Relaxed structures from a DFT study of Cu on Ta's site in Ta2O5 (C2/c)

They can include metastable forms and reference structures, such as a clean host or a free molecule. Learned potentials proposed many of the starting structures, and made any amorphous part.

A periodic cell (CuO120Ta47, charge +4, atomic moments summing to 1.8 μB), relaxed in r2SCAN:
168
Lattice="-12.8228 0 -0.0563 -3.7247 7.3006 -10.7666 -3.7247 -7.3006 -10.7666" pbc="T T T"
Cu -18.359 0.949 -19.943
O -10.547 -0.361 -19.553
O -13.04 0.285 -19.054
O -16.005 -0.233 -18.765
O -12.068 -2.072 -18.2
O -18.479 0.418 -18.155
Ta -10.217 -1.233 -17.578
O -8.447 -0.481 -17.595
Ta -16.572 1.281 -17.619
Ta -13.035 1.244 -17.486
O -14.813 1.979 -17.548
Ta -6.685 -1.204 -17.424
O -17.648 -2.068 -16.9
O -11.23 0.349 -16.888
O -17.661 2.805 -16.861
O -13.765 -0.249 -16.401
O -7.313 2.132 -16.395
O -7.368 -2.687 -16.325
O -10.201 2.719 -16.056
O -10.213 -2.153 -15.999
O -16.588 0.322 -16.035
O -12.741 -2.75 -15.503
O -6.309 -0.326 -15.503
O -12.694 2.079 -15.528
Ta -17.277 -1.174 -14.995
Ta -10.951 -3.656 -14.904
O -15.523 -1.927 -14.856
O -9.09 0.498 -14.86
Ta -10.869 1.209 -14.936
Ta -17.176 3.596 -14.888
O -9.167 -4.377 -14.829
Ta -7.417 -3.672 -14.762
Ta -13.761 -1.172 -14.825
Ta -7.33 1.213 -14.758
O -15.456 2.883 -14.826
Ta -13.666 3.634 -14.779
O -5.503 -2.757 -14.18
O -11.903 -0.338 -14.189
O -5.472 2.099 -14.174
O -11.897 4.523 -14.189
O -14.408 0.291 -13.671
O -7.981 2.727 -13.664
O -14.419 5.118 -13.693
O -14.464 -4.616 -13.578
O -8.008 -2.152 -13.631
O -17.343 -5.132 -13.353
O -17.318 -0.283 -13.378
O -10.875 2.163 -13.363
O -17.306 4.602 -13.357
O -10.929 -2.687 -13.334
O -13.434 -2.045 -12.858
O -7.028 -4.488 -12.799
O -6.992 0.363 -12.824
O -13.381 2.776 -12.817
O -7.02 5.26 -12.779
Ta -5.174 -3.515 -12.384
Ta -11.521 -1.131 -12.258
Ta -11.603 -6.1 -12.228
Ta -5.144 1.243 -12.214
O -16.195 1.946 -12.184
Ta -11.549 3.65 -12.215
Ta -5.186 6.099 -12.199
O -9.842 -5.325 -12.097
Ta -14.331 -3.5 -12.113
O -16.205 -3.022 -12.093
Ta -7.997 -1.173 -12.067
O -9.773 -0.446 -12.134
Ta -14.416 1.244 -12.087
Ta -8.011 3.655 -12.063
O -9.776 4.373 -12.145
Ta -14.434 6.056 -12.114
Ta -8.07 -5.994 -12.031
O -6.171 -2.067 -11.484
O -12.584 0.353 -11.5
O -6.162 2.793 -11.479
O -12.565 5.2 -11.5
O -12.726 -4.568 -11.446
O -15.087 -0.282 -10.979
O -8.68 2.164 -10.951
O -15.082 4.575 -10.976
O -16.43 -5.748 -10.92
O -8.681 -2.674 -10.941
O -8.654 7.08 -10.918
O -15.192 -5.303 -10.777
O -11.627 -2.16 -10.705
O -11.62 -7.029 -10.638
O -5.297 -4.437 -10.615
O -5.158 0.283 -10.639
O -11.559 2.693 -10.645
O -5.17 5.173 -10.61
O -7.662 -5.159 -10.082
O -14.149 -2.835 -10.142
O -7.666 -0.334 -10.111
O -14.082 2.078 -10.129
O -7.669 4.524 -10.119
O -14.078 6.791 -10.148
O -3.94 -6.439 -9.7
Ta -12.244 -3.623 -9.556
Ta -6.06 -6.079 -9.507
O -10.473 -4.34 -9.458
Ta -5.828 -1.191 -9.506
Ta -12.245 1.197 -9.534
Ta -5.829 3.628 -9.523
O -10.45 5.326 -9.475
Ta -12.23 6.022 -9.538
O -4.066 -1.94 -9.435
Ta -15.131 -1.217 -9.393
O -10.468 0.489 -9.45
Ta -8.696 1.209 -9.371
O -4.051 2.933 -9.424
Ta -15.097 3.618 -9.388
Ta -8.702 6.029 -9.381
Ta -8.748 -3.518 -9.308
O -6.849 -2.756 -8.783
O -13.272 -0.366 -8.791
O -6.851 2.093 -8.779
O -13.243 4.496 -8.804
O -13.287 -5.107 -8.697
O -9.364 2.708 -8.251
O -9.394 -2.079 -8.248
O -2.956 0.259 -8.211
O -2.911 5.174 -8.249
O -5.8 -5.15 -7.96
O -12.232 -2.672 -7.981
O -12.257 2.147 -7.956
O -5.831 -0.256 -7.928
O -5.843 4.585 -7.944
O -14.779 -2.176 -7.483
O -8.301 -4.486 -7.442
O -8.348 0.364 -7.406
O -14.768 2.786 -7.443
Ta -12.913 -1.184 -6.861
Ta -12.914 3.667 -6.855
Ta -6.49 -3.599 -6.84
O -4.647 -2.994 -6.82
Ta -6.513 1.262 -6.828
O -11.146 4.384 -6.777
O -11.155 -0.475 -6.721
O -4.732 1.953 -6.73
Ta -9.369 3.675 -6.687
Ta -9.371 -1.134 -6.62
Ta -2.963 1.248 -6.648
Ta -2.895 -3.471 -6.303
O -7.496 -2.068 -6.098
O -13.948 0.338 -6.112
O -7.538 2.798 -6.086
O -9.997 -2.708 -5.588
O -3.623 -0.277 -5.532
O -10.046 2.193 -5.535
O -12.971 -2.19 -5.298
O -12.936 2.714 -5.271
O -6.521 0.294 -5.25
O -9.028 -0.332 -4.721
O -2.631 2.101 -4.701
O -2.662 -2.746 -4.621
Ta -7.164 -1.213 -4.151
Ta -13.599 1.211 -4.184
O -11.834 0.497 -4.076
O -5.402 -1.925 -4.049
Ta -10.067 1.221 -3.974
Ta -3.688 -1.085 -3.877
O -1.82 -0.321 -3.369
O -8.228 2.104 -3.374
O -4.393 0.374 -2.867
O -7.187 -0.261 -2.556
O -9.712 0.338 -2.034
O -12.483 -0.529 -1.431
O -2.437 0.408 -0.702

A periodic cell (CuO120Ta47, charge -3, atomic moments summing to 1 μB), relaxed in r2SCAN:
168
Lattice="-12.8228 0 -0.0563 -3.7247 7.3006 -10.7666 -3.7247 -7.3006 -10.7666" pbc="T T T"
O -7.894 0.328 -20.182
O -10.619 -0.37 -19.52
O -13.125 0.248 -18.98
O -15.971 -0.302 -18.716
O -12.09 -2.108 -18.176
O -18.487 0.338 -18.185
Ta -16.68 1.234 -17.673
Ta -10.252 -1.184 -17.617
Ta -6.683 -1.163 -17.452
O -8.476 -0.502 -17.489
O -14.88 1.913 -17.469
Ta -13.117 1.221 -17.402
O -17.67 -2.097 -16.897
O -17.668 2.782 -16.868
O -11.251 0.34 -16.848
O -7.34 -2.698 -16.305
O -13.74 -0.292 -16.282
O -7.353 2.153 -16.291
O -16.671 0.263 -16.055
O -10.258 -2.178 -16.049
O -10.24 2.694 -16.009
O -12.751 -2.812 -15.498
O -6.356 -0.357 -15.467
O -12.752 2.089 -15.473
Ta -17.314 -1.219 -14.964
Ta -10.888 -3.676 -14.922
O -15.554 -1.96 -14.854
Ta -10.924 1.196 -14.904
Ta -17.344 3.634 -14.94
O -9.115 -4.379 -14.841
O -9.138 0.488 -14.817
O -15.558 2.931 -14.825
Ta -7.336 -3.653 -14.74
Ta -13.768 -1.289 -14.708
Ta -7.365 1.188 -14.731
Ta -13.793 3.653 -14.718
O -5.515 -2.782 -14.154
O -11.93 -0.35 -14.186
O -11.904 4.497 -14.17
O -5.518 2.076 -14.139
O -14.412 -4.611 -13.65
O -8.029 -2.172 -13.613
O -14.453 0.252 -13.629
O -8.023 2.695 -13.6
O -14.396 5.127 -13.6
O -17.321 -5.136 -13.383
O -10.879 -2.719 -13.353
O -17.328 -0.28 -13.372
O -17.33 4.591 -13.36
O -10.905 2.144 -13.325
O -7.01 -4.529 -12.792
O -13.39 -2.09 -12.821
O -7.017 0.338 -12.774
O -13.415 2.757 -12.797
O -7.013 5.207 -12.77
Ta -11.567 -6.074 -12.231
O -9.799 -5.358 -12.169
Ta -5.167 -3.629 -12.193
Ta -11.637 -1.247 -12.232
O -9.822 -0.505 -12.167
Ta -5.178 1.216 -12.205
O -16.223 1.922 -12.156
Ta -11.574 3.66 -12.221
Ta -5.166 6.101 -12.193
O -16.225 -2.928 -12.149
Ta -14.441 1.22 -12.066
O -9.796 4.362 -12.133
Ta -8.023 -6.058 -12.036
Ta -8.072 -1.203 -12.042
Ta -8.022 3.665 -12.034
Ta -14.441 6.148 -12.002
Ta -14.515 -3.821 -11.937
O -12.551 -4.524 -11.474
O -6.184 -2.089 -11.457
O -12.604 0.344 -11.483
O -6.192 2.763 -11.46
O -12.576 5.178 -11.508
O -15.11 -5.22 -10.974
O -15.123 4.567 -10.971
O -8.695 -2.687 -10.913
O -15.103 -0.277 -10.94
O -8.7 2.153 -10.921
O -8.702 7.028 -10.928
O -11.537 -7.035 -10.663
O -5.178 -4.611 -10.64
O -11.547 -2.141 -10.646
O -5.172 0.261 -10.629
O -11.573 2.688 -10.65
O -5.176 5.107 -10.642
O -14.021 6.867 -10.181
O -7.739 -5.204 -10.138
O -14.076 -2.79 -10.12
O -7.683 -0.348 -10.097
O -14.092 2.078 -10.119
O -7.688 4.509 -10.091
Ta -12.3 6.09 -9.551
Ta -5.744 -6.171 -9.528
Ta -12.238 -3.689 -9.526
Ta -5.844 -1.254 -9.525
Ta -12.25 1.189 -9.548
Ta -5.849 3.627 -9.512
O -10.485 5.354 -9.475
O -10.452 -4.37 -9.45
Ta -8.678 -3.7 -9.354
O -4.062 -1.943 -9.422
Ta -15.101 -1.258 -9.375
O -10.474 0.481 -9.445
Ta -8.7 1.187 -9.352
O -4.072 2.912 -9.422
Ta -15.118 3.625 -9.394
Ta -8.731 6.071 -9.352
Cu -15.085 -6.157 -9.323
O -6.851 -2.785 -8.773
O -13.271 -0.344 -8.804
O -6.86 2.076 -8.78
O -13.272 4.495 -8.805
O -13.094 -5.167 -8.712
O -2.95 -4.585 -8.245
O -9.361 -2.162 -8.232
O -2.957 0.257 -8.214
O -9.369 2.691 -8.244
O -2.96 5.114 -8.22
O -12.216 -2.658 -7.976
O -5.844 -0.275 -7.959
O -12.254 2.151 -7.974
O -5.84 -5.155 -7.926
O -5.842 4.585 -7.944
O -8.374 -4.538 -7.409
O -14.745 -2.083 -7.445
O -8.347 0.341 -7.412
O -14.765 2.764 -7.441
Ta -12.9 -1.208 -6.857
Ta -12.932 3.667 -6.869
Ta -6.475 -3.689 -6.847
Ta -6.509 1.22 -6.831
O -11.149 4.358 -6.769
Ta -2.942 -3.686 -6.719
O -4.733 -2.936 -6.736
Ta -9.351 -1.223 -6.661
O -11.132 -0.489 -6.744
O -4.732 1.928 -6.746
Ta -9.373 3.656 -6.669
Ta -2.954 1.22 -6.643
O -7.531 -2.102 -6.091
O -13.939 0.345 -6.121
O -7.526 2.762 -6.105
O -10.034 2.143 -5.574
O -10.051 -2.706 -5.54
O -3.627 -0.276 -5.53
O -12.919 -2.166 -5.28
O -6.499 0.256 -5.267
O -12.927 2.696 -5.299
O -2.605 -2.776 -4.656
O -9.009 -0.351 -4.715
O -2.611 2.081 -4.706
Ta -7.193 -1.257 -4.155
Ta -13.595 1.19 -4.178
O -5.407 -1.952 -4.053
O -11.818 0.487 -4.085
Ta -3.634 -1.251 -3.96
Ta -10.045 1.216 -3.974
O -1.783 -0.351 -3.374
O -8.181 2.076 -3.421
O -4.287 0.254 -2.838
O -7.179 -0.286 -2.585
O -9.677 0.342 -2.05
O -12.494 -0.495 -1.422
O -2.473 0.334 -0.699

A periodic cell (CuO120Ta47, charge -1, atomic moments summing to 2.7 μB), relaxed in r2SCAN:
168
Lattice="-12.8228 0 -0.0563 -3.7247 7.3006 -10.7666 -3.7247 -7.3006 -10.7666" pbc="T T T"
O -17.775 -0.379 -20.926
O -7.732 0.498 -20.177
O -10.565 -0.359 -19.543
O -13.09 0.278 -19.006
O -15.975 -0.28 -18.726
O -12.09 -2.089 -18.182
O -18.488 0.351 -18.174
Ta -10.249 -1.185 -17.612
Ta -16.669 1.23 -17.643
O -8.473 -0.491 -17.505
O -14.883 1.943 -17.537
Ta -6.688 -1.173 -17.443
Ta -13.104 1.258 -17.442
O -17.672 -2.086 -16.895
O -11.266 0.348 -16.859
O -17.667 2.786 -16.883
O -7.348 -2.693 -16.302
O -13.777 -0.264 -16.336
O -7.356 2.157 -16.303
O -16.662 0.273 -16.055
O -10.252 -2.163 -16.04
O -10.243 2.701 -16.033
O -12.758 -2.779 -15.5
O -6.348 -0.35 -15.466
O -12.764 2.097 -15.49
Ta -17.327 -1.229 -14.951
Ta -10.905 -3.665 -14.924
Ta -10.923 1.21 -14.919
Ta -17.337 3.631 -14.947
O -9.13 -4.368 -14.831
O -15.549 -1.939 -14.845
Ta -13.772 -1.226 -14.775
O -9.145 0.497 -14.821
O -15.556 2.933 -14.842
Ta -7.35 -3.66 -14.743
Ta -7.366 1.198 -14.737
Ta -13.789 3.66 -14.729
O -11.935 -0.349 -14.177
O -11.918 4.513 -14.176
O -5.51 -2.783 -14.149
O -5.52 2.081 -14.148
O -14.433 -4.596 -13.644
O -8.024 -2.165 -13.616
O -14.44 0.264 -13.641
O -8.027 2.698 -13.608
O -14.415 5.137 -13.597
O -17.322 -5.143 -13.378
O -10.917 -2.7 -13.353
O -17.327 -0.277 -13.371
O -17.335 4.593 -13.373
O -10.917 2.162 -13.342
O -7.005 -4.521 -12.786
O -13.428 -2.085 -12.818
O -7.011 0.343 -12.781
O -13.422 2.77 -12.803
O -7.016 5.21 -12.781
Ta -11.561 -6.103 -12.249
O -9.803 -5.355 -12.152
Ta -5.188 -3.652 -12.195
Ta -11.569 -1.195 -12.232
Ta -5.174 1.232 -12.204
O -16.217 1.932 -12.163
Ta -11.585 3.673 -12.221
Ta -5.175 6.095 -12.202
Ta -14.402 -3.608 -12.085
O -16.203 -2.994 -12.116
O -9.8 -0.489 -12.132
Ta -14.44 1.231 -12.07
O -9.804 4.371 -12.136
Ta -8.022 -6.065 -12.023
Ta -8.025 -1.204 -12.044
Ta -8.03 3.669 -12.04
Ta -14.457 6.15 -12.012
O -12.672 -4.577 -11.476
O -6.181 -2.089 -11.464
O -12.597 0.34 -11.491
O -6.189 2.776 -11.461
O -12.593 5.203 -11.495
O -15.053 -5.266 -10.981
O -15.103 -0.281 -10.957
O -15.123 4.588 -10.961
O -8.695 -2.7 -10.933
O -8.699 2.159 -10.927
O -8.694 7.032 -10.931
O -11.548 -7.028 -10.669
O -11.601 -2.197 -10.69
O -11.583 2.696 -10.657
O -5.161 -4.609 -10.632
O -5.176 0.266 -10.634
O -5.175 5.131 -10.63
O -7.684 -5.207 -10.114
O -14.1 -2.795 -10.127
O -7.681 -0.35 -10.097
O -14.096 2.079 -10.125
O -7.689 4.518 -10.096
Ta -12.307 6.096 -9.551
Ta -5.71 -6.162 -9.511
O -10.481 -4.374 -9.47
Ta -12.27 -3.693 -9.527
Ta -5.843 -1.24 -9.515
O -10.479 0.484 -9.453
Ta -12.254 1.197 -9.543
Ta -5.849 3.634 -9.513
O -10.488 5.384 -9.469
Ta -8.689 -3.7 -9.377
O -4.066 -1.941 -9.424
Ta -15.112 -1.246 -9.383
Ta -8.703 1.192 -9.359
O -4.073 2.922 -9.423
Ta -15.117 3.629 -9.393
Ta -8.72 6.071 -9.357
Cu -15.022 -6.09 -9.25
O -13.238 -5.214 -8.781
O -6.857 -2.781 -8.786
O -13.27 -0.35 -8.811
O -6.864 2.083 -8.779
O -13.276 4.512 -8.805
O -9.367 -2.174 -8.251
O -2.946 -4.592 -8.249
O -2.958 0.265 -8.219
O -9.375 2.697 -8.245
O -2.965 5.126 -8.221
O -12.248 -2.702 -7.976
O -12.258 2.159 -7.973
O -5.837 -5.141 -7.948
O -5.843 -0.269 -7.948
O -5.849 4.589 -7.94
O -8.364 -4.517 -7.421
O -14.757 -2.086 -7.449
O -8.354 0.342 -7.415
O -14.769 2.774 -7.441
Ta -6.488 -3.658 -6.856
Ta -12.925 -1.203 -6.859
Ta -12.933 3.673 -6.866
O -11.146 -0.5 -6.773
Ta -6.517 1.233 -6.833
O -11.154 4.372 -6.768
Ta -2.948 -3.672 -6.701
O -4.729 -2.931 -6.749
Ta -9.368 -1.218 -6.684
O -4.74 1.939 -6.742
Ta -9.379 3.668 -6.679
Ta -2.964 1.231 -6.649
O -7.527 -2.095 -6.099
O -13.943 0.345 -6.126
O -7.533 2.78 -6.098
O -10.039 2.164 -5.561
O -10.048 -2.697 -5.549
O -3.632 -0.268 -5.532
O -12.928 -2.161 -5.288
O -6.514 0.266 -5.266
O -12.934 2.701 -5.296
O -2.617 -2.779 -4.697
O -9.022 -0.346 -4.733
O -2.615 2.085 -4.705
Ta -7.186 -1.259 -4.17
Ta -13.596 1.193 -4.181
O -5.408 -1.946 -4.061
O -11.818 0.493 -4.091
Ta -3.629 -1.242 -3.967
Ta -10.04 1.192 -3.991
O -1.79 -0.35 -3.386
O -8.199 2.091 -3.416
O -4.287 0.262 -2.831
O -7.184 -0.283 -2.591
O -9.693 0.348 -2.062
O -12.506 -0.49 -1.423
O -2.45 0.344 -0.69

A periodic cell (CuO120Ta47, charge +1, atomic moments summing to 0.9 μB), relaxed in r2SCAN:
168
Lattice="-12.8228 0 -0.0563 -3.7247 7.3006 -10.7666 -3.7247 -7.3006 -10.7666" pbc="T T T"
O -17.727 -0.268 -20.93
O -7.956 0.255 -20.089
O -10.599 -0.342 -19.537
O -13.084 0.298 -19.032
O -15.946 -0.293 -18.694
O -12.091 -2.068 -18.188
O -18.412 0.313 -18.019
Ta -10.225 -1.178 -17.594
Ta -16.627 1.178 -17.555
O -8.454 -0.478 -17.489
Ta -13.082 1.29 -17.475
O -14.854 1.962 -17.52
Ta -6.658 -1.159 -17.394
O -11.257 0.372 -16.868
O -17.63 2.777 -16.882
O -17.649 -2.094 -16.835
O -13.782 -0.24 -16.39
O -7.332 -2.693 -16.27
O -7.317 2.127 -16.335
O -10.241 -2.145 -16.025
O -16.584 0.272 -15.951
O -10.225 2.738 -16.042
O -12.749 -2.735 -15.493
O -12.746 2.118 -15.507
O -6.323 -0.362 -15.4
Ta -10.908 -3.644 -14.909
Ta -17.307 -1.243 -14.896
Ta -10.898 1.244 -14.936
Ta -17.32 3.64 -14.949
O -9.134 -4.347 -14.805
O -15.519 -1.941 -14.793
Ta -13.764 -1.161 -14.823
O -9.128 0.519 -14.822
O -15.539 2.952 -14.847
Ta -7.347 -3.658 -14.721
Ta -7.344 1.207 -14.737
Ta -13.766 3.657 -14.749
O -11.916 -0.316 -14.183
O -11.923 4.547 -14.177
O -5.489 -2.806 -14.094
O -5.499 2.09 -14.143
O -14.418 0.31 -13.66
O -8 -2.15 -13.599
O -8.011 2.711 -13.621
O -14.423 5.153 -13.622
O -14.47 -4.616 -13.541
O -10.912 2.193 -13.355
O -17.343 4.609 -13.381
O -17.33 -5.166 -13.346
O -10.916 -2.652 -13.347
O -17.315 -0.287 -13.317
O -13.416 -2.001 -12.863
O -7.019 -4.538 -12.753
O -6.991 0.369 -12.771
O -13.417 2.8 -12.809
O -7.026 5.223 -12.809
Ta -11.499 -1.108 -12.254
Ta -11.596 -6.089 -12.227
O -9.842 -5.328 -12.173
Ta -5.165 -3.666 -12.179
Ta -5.154 1.256 -12.197
O -16.201 1.956 -12.157
Ta -11.582 3.693 -12.222
Ta -5.208 6.109 -12.223
Ta -8.087 -6.095 -12.132
Ta -14.307 -3.441 -12.124
O -9.75 -0.437 -12.115
Ta -14.425 1.253 -12.072
O -9.801 4.39 -12.145
O -16.179 -3.067 -12.039
Ta -7.969 -1.18 -12.04
Ta -8.031 3.673 -12.05
Ta -14.453 6.126 -12.049
O -12.578 0.375 -11.504
O -6.182 2.8 -11.459
O -12.603 5.23 -11.483
O -12.777 -4.587 -11.437
O -6.164 -2.093 -11.444
O -15.075 -0.289 -10.974
O -8.698 -2.659 -10.926
O -8.697 2.179 -10.924
O -15.112 4.644 -10.927
O -8.701 7.052 -10.936
O -11.637 -2.168 -10.734
O -11.58 2.72 -10.658
O -11.522 -7.008 -10.647
O -5.178 -4.65 -10.601
O -5.164 0.299 -10.614
O -5.185 5.165 -10.64
O -16.223 -6.411 -10.131
O -7.79 -5.18 -10.091
O -14.151 -2.853 -10.137
O -7.667 -0.324 -10.082
O -14.095 2.105 -10.127
O -7.691 4.539 -10.106
Ta -6.158 -5.996 -9.544
O -10.478 -4.329 -9.473
Ta -12.25 -3.636 -9.535
Ta -5.83 -1.191 -9.504
O -10.478 0.509 -9.453
Ta -12.256 1.226 -9.538
Ta -5.846 3.653 -9.518
O -10.495 5.363 -9.474
Ta -12.283 6.102 -9.53
O -4.062 -1.924 -9.419
Ta -15.119 -1.212 -9.374
Ta -8.704 1.22 -9.352
O -4.068 2.956 -9.417
Ta -15.113 3.66 -9.363
Ta -8.741 6.059 -9.366
Cu -14.668 -6.004 -9.303
Ta -8.756 -3.527 -9.307
O -6.859 -2.749 -8.775
O -13.271 -0.339 -8.821
O -6.859 2.111 -8.767
O -13.268 4.537 -8.79
O -13.103 -5.217 -8.733
O -15.604 -4.664 -8.382
O -9.41 -2.073 -8.238
O -2.959 0.286 -8.227
O -9.374 2.715 -8.23
O -2.94 5.158 -8.197
O -5.88 -5.141 -7.952
O -12.23 -2.655 -7.99
O -12.258 2.175 -7.964
O -5.846 4.626 -7.95
O -5.841 -0.251 -7.922
O -14.747 -2.102 -7.467
O -8.352 -4.462 -7.431
O -8.356 0.378 -7.395
O -14.766 2.791 -7.433
Ta -12.939 -1.177 -6.857
Ta -2.883 -3.739 -6.75
Ta -6.479 -3.575 -6.835
O -4.675 -2.991 -6.808
Ta -6.517 1.264 -6.819
Ta -12.925 3.685 -6.842
O -11.151 4.391 -6.751
O -11.162 -0.448 -6.75
O -4.738 1.966 -6.731
Ta -9.373 3.696 -6.668
Ta -9.395 -1.129 -6.62
Ta -2.968 1.255 -6.646
O -7.52 -2.052 -6.095
O -13.951 0.359 -6.128
O -7.535 2.805 -6.077
O -10.036 -2.665 -5.553
O -3.633 -0.276 -5.566
O -10.05 2.213 -5.52
O -12.928 -2.148 -5.296
O -12.929 2.704 -5.277
O -6.522 0.3 -5.247
O -2.611 -2.802 -4.749
O -9.032 -0.309 -4.719
O -2.62 2.085 -4.698
Ta -7.175 -1.223 -4.15
Ta -13.603 1.202 -4.175
O -5.413 -1.949 -4.091
O -11.825 0.504 -4.081
Ta -3.617 -1.278 -4.024
Ta -10.06 1.233 -3.962
O -1.819 -0.348 -3.408
O -8.224 2.135 -3.385
O -4.344 0.254 -2.913
O -7.194 -0.259 -2.568
O -9.7 0.359 -2.047
O -12.514 -0.493 -1.434
O -2.502 0.36 -0.715

A periodic cell (CuO120Ta47, charge +3, atomic moments summing to 2.7 μB), relaxed in r2SCAN:
168
Lattice="-12.8228 0 -0.0563 -3.7247 7.3006 -10.7666 -3.7247 -7.3006 -10.7666" pbc="T T T"
Cu -18.368 0.956 -19.942
O -10.548 -0.33 -19.569
O -13.058 0.287 -19.048
O -16.004 -0.242 -18.755
O -12.066 -2.07 -18.197
O -18.484 0.41 -18.153
Ta -10.22 -1.208 -17.603
O -8.444 -0.475 -17.587
Ta -16.592 1.252 -17.59
Ta -13.05 1.248 -17.481
O -14.83 1.968 -17.532
Ta -6.683 -1.202 -17.419
O -17.656 -2.077 -16.893
O -11.237 0.357 -16.884
O -17.671 2.802 -16.858
O -13.769 -0.251 -16.388
O -7.322 2.131 -16.393
O -7.367 -2.687 -16.316
O -10.229 -2.145 -16.024
O -16.616 0.289 -16.025
O -10.214 2.725 -16.044
O -12.749 -2.748 -15.502
O -6.321 -0.333 -15.489
O -12.704 2.079 -15.52
Ta -10.932 -3.649 -14.911
Ta -17.31 -1.227 -14.949
O -9.1 0.499 -14.857
Ta -10.882 1.204 -14.935
Ta -17.188 3.596 -14.884
O -9.155 -4.355 -14.821
O -15.534 -1.932 -14.844
Ta -13.771 -1.181 -14.815
Ta -7.336 1.21 -14.754
O -15.465 2.882 -14.823
Ta -13.678 3.631 -14.775
Ta -7.386 -3.654 -14.742
O -5.527 -2.765 -14.151
O -11.914 -0.336 -14.186
O -5.482 2.099 -14.174
O -11.902 4.52 -14.185
O -14.418 0.289 -13.662
O -7.99 2.729 -13.663
O -14.418 5.115 -13.688
O -14.46 -4.608 -13.584
O -8.031 -2.137 -13.627
O -17.369 -5.123 -13.357
O -17.323 -0.277 -13.367
O -10.883 2.158 -13.36
O -17.323 4.596 -13.355
O -10.931 -2.679 -13.339
O -7.055 -4.488 -12.779
O -13.44 -2.043 -12.848
O -7.003 0.378 -12.82
O -13.389 2.773 -12.814
O -7.029 5.258 -12.78
Ta -11.531 -1.138 -12.251
Ta -11.616 -6.086 -12.226
Ta -5.209 -3.574 -12.233
Ta -5.151 1.243 -12.207
O -16.201 1.95 -12.179
Ta -11.553 3.644 -12.216
Ta -5.195 6.106 -12.196
O -9.856 -5.321 -12.096
Ta -14.353 -3.502 -12.109
O -16.205 -3.033 -12.083
Ta -8 -1.167 -12.063
O -9.787 -0.445 -12.125
Ta -14.424 1.244 -12.081
Ta -8.016 3.658 -12.062
O -9.783 4.371 -12.145
Ta -14.426 6.054 -12.109
Ta -8.087 -6.001 -12.019
O -6.187 -2.013 -11.496
O -12.593 0.353 -11.495
O -6.171 2.795 -11.478
O -12.564 5.194 -11.501
O -12.714 -4.557 -11.445
O -16.351 -5.791 -10.977
O -15.098 -0.281 -10.972
O -15.085 4.559 -10.982
O -15.074 -5.405 -10.854
O -8.69 -2.673 -10.936
O -8.689 2.167 -10.948
O -8.685 7.052 -10.946
O -11.635 -2.156 -10.695
O -11.634 -7.028 -10.639
O -5.365 -4.453 -10.607
O -5.164 0.301 -10.625
O -11.565 2.69 -10.644
O -5.173 5.164 -10.615
O -7.749 -5.207 -10.056
O -14.157 -2.837 -10.133
O -7.68 -0.323 -10.101
O -14.088 2.078 -10.122
O -7.67 4.523 -10.12
O -14.081 6.76 -10.135
O -3.899 -6.435 -9.724
Ta -6.034 -5.997 -9.536
O -10.491 -4.337 -9.45
Ta -12.261 -3.627 -9.546
Ta -5.848 -1.197 -9.514
Ta -12.255 1.194 -9.533
Ta -5.829 3.629 -9.523
O -10.437 5.336 -9.465
Ta -12.219 6.024 -9.533
O -4.082 -1.939 -9.437
Ta -15.142 -1.221 -9.392
O -10.476 0.491 -9.443
Ta -8.706 1.217 -9.365
O -4.053 2.933 -9.415
Ta -15.099 3.626 -9.384
Ta -8.679 6.051 -9.382
Ta -8.75 -3.549 -9.322
O -6.866 -2.754 -8.777
O -13.281 -0.367 -8.79
O -6.859 2.099 -8.776
O -13.245 4.491 -8.805
O -13.291 -5.118 -8.69
O -9.4 -2.1 -8.239
O -2.962 0.254 -8.208
O -9.37 2.716 -8.246
O -2.917 5.173 -8.245
O -12.246 -2.672 -7.974
O -12.262 2.147 -7.957
O -5.84 4.597 -7.952
O -5.803 -5.142 -7.941
O -5.846 -0.256 -7.934
O -14.79 -2.177 -7.481
O -8.313 -4.485 -7.426
O -8.359 0.367 -7.402
O -14.771 2.784 -7.439
Ta -12.92 -1.18 -6.854
Ta -12.916 3.667 -6.853
Ta -6.501 -3.6 -6.833
O -4.656 -2.99 -6.808
Ta -6.516 1.258 -6.829
O -11.149 4.388 -6.772
O -11.161 -0.475 -6.721
O -4.737 1.951 -6.732
Ta -9.369 3.687 -6.682
Ta -9.374 -1.146 -6.635
Ta -2.965 1.248 -6.646
Ta -2.9 -3.471 -6.296
O -7.506 -2.063 -6.097
O -13.956 0.339 -6.114
O -7.54 2.799 -6.085
O -10.006 -2.704 -5.577
O -3.631 -0.272 -5.527
O -10.049 2.195 -5.541
O -12.978 -2.187 -5.292
O -6.525 0.294 -5.25
O -12.938 2.714 -5.273
O -9.034 -0.329 -4.717
O -2.635 2.101 -4.702
O -2.67 -2.743 -4.617
Ta -13.608 1.223 -4.166
Ta -7.185 -1.209 -4.147
O -11.838 0.509 -4.072
O -5.414 -1.92 -4.05
Ta -10.068 1.228 -3.978
Ta -3.702 -1.077 -3.871
O -1.823 -0.323 -3.367
O -8.224 2.109 -3.378
O -4.401 0.379 -2.866
O -7.198 -0.258 -2.556
O -9.719 0.338 -2.031
O -12.485 -0.559 -1.443
O -2.461 0.396 -0.71
